Relaxed structures from a DFT study of interstitial C at the (101) twin boundary in MnP-type NiSi

They can include metastable forms and reference structures, such as a clean host or a free molecule. Learned potentials proposed many of the starting structures, and made any amorphous part.

A bicrystal and its third vector (CNi112Si112), relaxed in r2SCAN:
225
Lattice="6.6893 7.5588 -0.0092 -6.6893 7.5588 -0.0093 0.0002 -0.0325 26.6722" pbc="T T T"
Si -4.181 5.131 0.217
Si 2.509 5.13 0.208
Si -0.837 4.469 0.308
Ni 0.573 6.39 0.344
Ni 4.444 6.388 0.346
Si -0.838 12.027 0.29
Ni 0.572 13.948 0.344
Ni -2.245 6.39 0.353
Ni -2.636 4.141 1.708
Ni 0.963 4.141 1.698
Ni -2.636 11.699 1.692
Ni 0.962 11.7 1.698
Si 0.84 1.824 1.822
Ni -4.183 7.778 1.769
Ni 2.508 7.777 1.779
Si -2.514 9.382 1.811
Si 0.842 9.383 1.822
Si 4.175 9.382 1.822
Ni -0.836 7.82 1.9
Ni 5.853 7.818 1.91
Si -2.506 6.308 2.593
Si 0.833 6.306 2.584
Si 4.184 6.306 2.587
Si 0.83 13.864 2.584
Si -0.836 4.37 3.201
Si -0.835 11.929 3.189
Si 2.506 4.404 3.317
Si 2.508 11.963 3.313
Si -4.185 8.866 3.82
Si 2.51 8.861 3.83
Si -0.84 1.302 3.896
Si -0.834 8.865 3.876
Ni -2.504 2.865 4.037
Ni 0.826 2.867 4.027
Ni -2.504 10.428 4.017
Ni 0.834 10.425 4.027
Ni -4.184 6.613 4.139
Ni -0.834 6.578 4.146
Ni 2.507 6.61 4.135
Ni -0.836 14.134 4.132
Ni -2.514 8.216 5.44
Ni -0.838 4.361 5.505
Ni 2.502 4.369 5.545
Ni -5.856 8.213 5.451
Ni 0.848 8.213 5.461
Ni 4.175 8.207 5.461
Ni -0.831 11.928 5.496
Ni 2.509 11.917 5.538
Si -2.508 5.944 5.676
Si 4.182 5.944 5.689
Si 0.831 5.954 5.694
Si 0.837 13.512 5.695
Si -2.506 2.847 6.304
Si 0.822 2.859 6.296
Si -2.506 10.423 6.283
Si 0.842 10.418 6.297
Si -4.188 8.496 7.007
Si -0.831 8.489 7.003
Si 2.507 8.479 7.044
Si 5.854 8.473 7.04
Si -4.173 5.387 7.648
Si -0.846 5.38 7.635
Si -0.823 12.957 7.637
Si 2.494 5.405 7.657
Ni -5.834 6.978 7.841
Ni -2.51 6.981 7.768
Ni 0.815 6.978 7.831
Ni 4.181 6.976 7.804
Ni -0.83 10.693 7.848
Ni -0.849 3.123 7.884
Ni 2.501 3.137 7.861
Ni 2.52 10.684 7.879
Ni -2.508 4.715 9.217
Ni 0.811 4.771 9.198
Ni 4.181 4.755 9.182
Ni 0.859 12.33 9.199
Ni -4.173 8.474 9.281
Ni -0.845 8.474 9.281
Ni 2.499 8.474 9.313
Ni 5.862 8.474 9.313
Si 0.834 2.479 9.433
Si -2.509 10.046 9.427
Si 0.836 10.038 9.433
Si 4.181 10.024 9.52
Si -2.508 6.913 9.969
Si 4.181 6.956 10.048
Si 0.774 6.985 10.143
Si -5.794 6.984 10.153
Si 2.49 5.062 10.726
Si -0.818 12.623 10.717
Si -4.178 5.03 10.779
Si -0.84 5.031 10.778
Ni 0.842 3.52 11.416
Ni -2.508 11.149 11.418
Ni 0.827 11.079 11.416
Si -0.824 1.951 11.544
Si 2.495 9.511 11.536
Si -4.163 9.56 11.455
Si -0.855 9.558 11.454
Ni -2.508 3.557 11.593
Ni 2.555 7.199 11.616
Ni 5.805 7.199 11.617
Ni -3.94 7.228 11.698
Ni -1.077 7.227 11.698
Ni -0.525 4.866 13.016
Ni 2.354 4.906 12.982
Ni 2.195 12.425 13.007
Ni -0.684 12.465 12.973
Si 4.179 6.432 13.116
Si -5.827 6.815 13.059
Si 0.81 6.814 13.05
Si -2.51 5.816 13.188
C -2.509 7.758 13.18
Si -2.51 10.578 13.527
Si 0.865 2.96 13.587
Ni -4.152 8.711 13.645
Ni -0.867 8.71 13.645
Si 4.179 9.973 13.567
Si 0.806 10.519 13.587
Ni -0.628 1.093 13.7
Ni 2.298 8.651 13.691
Ni 2.583 10.891 15.046
Ni -0.912 3.332 15.054
Ni 2.556 3.404 15.074
Ni -2.509 7.232 15.111
Ni -0.886 10.963 15.064
Si -0.829 13.277 15.148
Si -4.212 5.638 15.206
Si -0.807 5.636 15.206
Si 2.499 5.719 15.156
Ni -5.81 7.271 15.246
Ni 0.789 7.271 15.237
Ni 4.181 7.305 15.172
Si -0.815 1.187 15.948
Si 2.486 8.744 15.939
Si -4.174 8.792 15.926
Si -0.845 8.794 15.926
Si -2.509 3.093 16.642
Si 0.822 3.128 16.575
Si -2.508 10.671 16.629
Si 0.847 10.687 16.575
Si -2.509 6.199 17.193
Si 0.826 6.199 17.226
Si 4.181 6.2 17.182
Si 0.844 13.758 17.226
Ni -0.841 4.627 17.386
Ni 2.504 4.646 17.372
Ni -0.833 12.204 17.364
Ni 2.512 12.185 17.377
Ni -5.838 8.477 17.479
Ni -2.508 8.456 17.463
Ni 0.817 8.477 17.488
Ni 4.181 8.454 17.48
Ni -4.172 6.849 18.815
Ni -0.847 6.847 18.818
Ni 2.506 6.848 18.797
Ni 5.853 6.845 18.801
Ni -2.509 3.134 18.885
Ni 0.834 3.137 18.857
Ni -2.51 10.707 18.876
Ni 0.837 10.695 18.857
Si -0.834 1.545 19.044
Si -4.176 9.117 19.018
Si -0.842 9.111 19.03
Si 2.505 9.11 19.023
Si 2.504 4.649 19.641
Si -0.833 12.202 19.635
Si 2.507 12.204 19.645
Si -0.837 4.639 19.658
Si -2.507 6.569 20.393
Si 0.83 6.576 20.374
Si 4.183 6.577 20.374
Si 0.834 14.134 20.374
Si 0.832 2.11 20.984
Si -2.508 9.668 20.978
Si 0.837 9.668 20.985
Si 4.181 9.662 20.99
Ni -4.182 8.081 21.121
Ni 2.506 8.079 21.13
Ni -2.515 4.367 21.228
Ni 0.84 4.372 21.215
Ni -0.838 8.083 21.161
Ni 5.854 8.081 21.17
Ni -2.514 11.934 21.206
Ni 0.84 11.93 21.215
Ni -0.837 2.733 22.544
Ni -4.182 10.327 22.529
Ni -0.836 10.292 22.523
Ni 2.508 10.327 22.541
Ni 0.829 6.585 22.644
Ni 4.185 6.585 22.643
Ni 0.831 14.144 22.645
Ni -2.504 6.583 22.658
Si -0.836 5.02 22.797
Si 2.507 5.022 22.841
Si -0.837 12.58 22.777
Si -4.182 5.021 22.853
Si -4.181 8.121 23.349
Si 2.508 8.12 23.357
Si -0.837 8.088 23.469
Si 5.853 8.087 23.477
Si 0.832 2.463 24.087
Si -2.506 10.023 24.078
Si 0.832 10.022 24.088
Si 4.183 10.023 24.089
Ni -0.835 3.976 24.773
Si 0.842 5.54 24.85
Ni -0.837 11.536 24.754
Si 0.84 13.099 24.85
Ni 2.508 3.935 24.892
Si -2.514 5.538 24.861
Si 4.175 5.539 24.851
Ni 2.506 11.493 24.894
Ni -5.727 7.856 24.964
Ni -2.635 7.857 24.964
Ni 0.961 7.856 24.973
Ni 4.054 7.856 24.973
Ni -2.245 2.544 26.337
Ni 0.573 2.545 26.327
Ni -2.246 10.105 26.318
Ni 0.572 10.104 26.327
Si -0.837 8.184 26.365
Si 5.853 8.183 26.375
Si -4.181 8.844 26.456
Si 2.508 8.843 26.465
